Relaxed structures: Im-3m Na(100) on Pm-3m CoGa(110)

2 cells of Na(100) on 3 of CoGa(110), with [001] along [1-10]; the film is strained by +1.7% and −4.1% in the plane and +2.1% along its normal. The learned potential PET-MAD placed the film on the substrate, for up to three pairs of terminations. DFT then relaxed up to 6 Å on each side of the interface, with the rest of the substrate held and the rest of the film rigid, and the same atoms of each slab alone.

The interface (Co18Ga18Na12), relaxed in r2SCAN+rVV10:
48
Lattice="0 4.0104 0 -8.5073 0 0 0 0 36" pbc="T T F"
Ga -7.092 0.001 6.547
Ga -4.256 0.001 6.547
Ga -1.42 0.001 6.547
Co -5.672 2.005 6.833
Co -2.837 2.005 6.833
Co -0.001 2.005 6.833
Ga -7.09 2.003 8.722
Ga -4.254 2.003 8.722
Ga -1.419 2.003 8.722
Co -5.673 4.008 8.757
Co -2.837 4.008 8.757
Co -0.001 4.008 8.757
Ga -7.09 0 10.714
Ga -4.254 0 10.714
Ga -1.418 0 10.714
Co -5.671 2.005 10.736
Co -2.835 2.005 10.736
Co 0 2.005 10.736
Co -8.502 0 12.714
Co -5.667 0 12.726
Co -2.844 0 12.719
Ga -7.086 2.005 12.735
Ga -4.255 2.005 12.738
Ga -1.42 2.005 12.731
Ga -7.074 0 14.732
Ga -1.417 0 14.704
Co -8.505 2.005 14.699
Co -5.67 2.005 14.722
Co -2.841 2.005 14.706
Ga -4.26 0 14.762
Co -2.785 0 16.633
Co -0.003 0 16.6
Co -5.691 0 16.715
Ga -7.119 2.005 16.849
Ga -4.25 2.006 16.845
Ga -1.423 2.005 16.879
Na -3.816 0.003 19.176
Na -0.532 0.002 19.207
Na -6.361 2.009 19.768
Na -2.148 2.01 21.592
Na -8.146 0.007 22.915
Na -4.634 0.007 22.934
Na -6.39 2.013 25.39
Na -2.136 2.013 25.39
Na -4.26 0.011 27.494
Na -0.006 0.011 27.494
Na -6.382 2.018 29.701
Na -2.128 2.018 29.701

The strained slab of Im-3m Na(100) alone (Na12), relaxed in r2SCAN+rVV10:
12
Lattice="0 4.0104 0 -8.5073 0 0 0 0 24" pbc="T T F"
Na -8.506 0.013 6.498
Na -4.242 0.009 6.492
Na -6.372 2.015 8.641
Na -2.123 2.016 8.652
Na -8.499 0.011 10.841
Na -4.253 0.012 10.844
Na -6.377 2.017 13.052
Na -2.123 2.017 13.052
Na -8.501 0.014 15.156
Na -4.247 0.014 15.156
Na -6.369 2.021 17.363
Na -2.115 2.021 17.363
